Relaxed crystal structures

Ba3SnO5 (I4/mcm), relaxed in HSE06:
{"group": "I4/mcm", "cell": {"a": 7.324, "c": 12.387}, "sites": [["Ba", "4a", 0, 0, 0.25], ["Ba", "8h", 0.1839, 0.6839, 0], ["Sn", "4b", 0, 0.5, 0.25], ["O", "4c", 0, 0, 0], ["O", "16l", 0.1467, 0.6467, 0.3477]]}

Ba24ZrSn7O40 (I-4m2), relaxed in HSE06:
{"group": "I-4m2", "cell": {"a": 10.366, "c": 24.792}, "sites": [["Ba", "8g", 0.2511, 0.2511, 0], ["Ba", "8h", 0.2503, 0.7503, 0.25], ["Ba", "8i", 0.1842, 0, 0.3748], ["Ba", "8i", 0.1845, 0, 0.8745], ["Ba", "8i", 0.3162, 0, 0.1251], ["Ba", "8i", 0.316, 0, 0.6251], ["Zr", "2a", 0, 0, 0], ["Sn", "2b", 0, 0, 0.5], ["Sn", "2c", 0, 0.5, 0.25], ["Sn", "2d", 0, 0.5, 0.75], ["Sn", "4e", 0, 0, 0.25], ["Sn", "4f", 0, 0.5, 0.0002], ["O", "8i", 0.1463, 0, 0.2011], ["O", "8i", 0.1465, 0, 0.5489], ["O", "8i", 0.1464, 0, 0.7011], ["O", "8i", 0.1487, 0, 0.0478], ["O", "8i", 0.3531, 0, 0.2986], ["O", "8i", 0.3533, 0, 0.4514], ["O", "8i", 0.3535, 0, 0.7988], ["O", "8i", 0.354, 0, 0.9506], ["O", "16j", 0.2499, 0.2499, 0.3746]]}

Ba24Sn7O36(CO4) (I-4m2), relaxed in HSE06:
{"group": "I-4m2", "cell": {"a": 10.355, "c": 24.395}, "sites": [["Ba", "8g", 0.2482, 0.2482, 0], ["Ba", "8h", 0.2667, 0.7667, 0.25], ["Ba", "8i", 0.1826, 0, 0.8731], ["Ba", "8i", 0.1851, 0, 0.3735], ["Ba", "8i", 0.3173, 0, 0.6275], ["Ba", "8i", 0.3227, 0, 0.1292], ["Sn", "2a", 0, 0, 0], ["Sn", "2b", 0, 0, 0.5], ["Sn", "2c", 0, 0.5, 0.25], ["Sn", "4e", 0, 0, 0.2505], ["Sn", "4f", 0, 0.5, 0.0003], ["C", "2d", 0, 0.5, 0.75], ["O", "8i", 0.1434, 0, 0.699], ["O", "8i", 0.1452, 0, 0.5504], ["O", "8i", 0.1461, 0, 0.2014], ["O", "8i", 0.1476, 0, 0.0495], ["O", "8i", 0.3524, 0, 0.4511], ["O", "8i", 0.3524, 0, 0.9505], ["O", "8i", 0.3561, 0, 0.801], ["O", "8i", 0.3895, 0, 0.2843], ["O", "16j", 0.2434, 0.2537, 0.6294]]}

Ba24TiSn7O40 (I-4m2), relaxed in HSE06:
{"group": "I-4m2", "cell": {"a": 10.364, "c": 24.632}, "sites": [["Ba", "8g", 0.246, 0.246, 0], ["Ba", "8h", 0.25, 0.75, 0.25], ["Ba", "8i", 0.1825, 0, 0.1241], ["Ba", "8i", 0.1837, 0, 0.6242], ["Ba", "8i", 0.3153, 0, 0.876], ["Ba", "8i", 0.3165, 0, 0.3755], ["Ti", "2a", 0, 0, 0], ["Sn", "2b", 0, 0, 0.5], ["Sn", "2c", 0, 0.5, 0.25], ["Sn", "2d", 0, 0.5, 0.75], ["Sn", "4e", 0, 0, 0.25], ["Sn", "4f", 0, 0.5, 0.5001], ["O", "8i", 0.1393, 0, 0.9558], ["O", "8i", 0.1458, 0, 0.4505], ["O", "8i", 0.1468, 0, 0.299], ["O", "8i", 0.1466, 0, 0.7991], ["O", "8i", 0.3531, 0, 0.2009], ["O", "8i", 0.3534, 0, 0.7008], ["O", "8i", 0.3542, 0, 0.0494], ["O", "8i", 0.3544, 0, 0.5493], ["O", "16j", 0.248, 0.2489, 0.1235]]}

Ba24Sn7SiO40 (I-4m2), relaxed in HSE06:
{"group": "I-4m2", "cell": {"a": 10.36, "c": 24.509}, "sites": [["Ba", "8g", 0.2503, 0.2503, 0], ["Ba", "8h", 0.2584, 0.7584, 0.25], ["Ba", "8i", 0.1832, 0, 0.626], ["Ba", "8i", 0.1864, 0, 0.1272], ["Ba", "8i", 0.3166, 0, 0.8736], ["Ba", "8i", 0.3193, 0, 0.3728], ["Sn", "2a", 0, 0, 0], ["Sn", "2b", 0, 0, 0.5], ["Sn", "2c", 0, 0.5, 0.25], ["Sn", "4e", 0, 0, 0.25], ["Sn", "4f", 0, 0.5, 0.5], ["Si", "2d", 0, 0.5, 0.75], ["O", "8i", 0.1448, 0, 0.7999], ["O", "8i", 0.146, 0, 0.2991], ["O", "8i", 0.1463, 0, 0.9504], ["O", "8i", 0.1471, 0, 0.4507], ["O", "8i", 0.353, 0, 0.0492], ["O", "8i", 0.3529, 0, 0.5492], ["O", "8i", 0.3547, 0, 0.7], ["O", "8i", 0.3728, 0, 0.2096], ["O", "16j", 0.2464, 0.252, 0.8721]]}

Ba24HfSn7O40 (I-4m2), relaxed in HSE06:
{"group": "I-4m2", "cell": {"a": 10.374, "c": 24.767}, "sites": [["Ba", "8g", 0.2508, 0.2508, 0], ["Ba", "8h", 0.2503, 0.7503, 0.25], ["Ba", "8i", 0.1843, 0, 0.3749], ["Ba", "8i", 0.1846, 0, 0.8745], ["Ba", "8i", 0.3161, 0, 0.125], ["Ba", "8i", 0.316, 0, 0.6251], ["Hf", "2a", 0, 0, 0], ["Sn", "2b", 0, 0, 0.5], ["Sn", "2c", 0, 0.5, 0.25], ["Sn", "2d", 0, 0.5, 0.75], ["Sn", "4e", 0, 0, 0.25], ["Sn", "4f", 0, 0.5, 0.0003], ["O", "8i", 0.1462, 0, 0.201], ["O", "8i", 0.1463, 0, 0.549], ["O", "8i", 0.1463, 0, 0.7011], ["O", "8i", 0.1482, 0, 0.0475], ["O", "8i", 0.3532, 0, 0.2987], ["O", "8i", 0.3535, 0, 0.4513], ["O", "8i", 0.3537, 0, 0.7989], ["O", "8i", 0.3542, 0, 0.9504], ["O", "16j", 0.25, 0.25, 0.1254]]}

Ba3SnO5 (P4/ncc), relaxed in HSE06:
{"group": "P4/ncc", "origin": 1, "cell": {"a": 7.711, "c": 12.057}, "sites": [["Ba", "4c", 0, 0.5, 1.0128], ["Ba", "8f", 0.7079, 0.7079, 0.25], ["Sn", "4b", 0, 0, 0], ["O", "4c", 0, 0.5, 0.3035], ["O", "16g", 0.0685, 0.185, 0.1011]]}
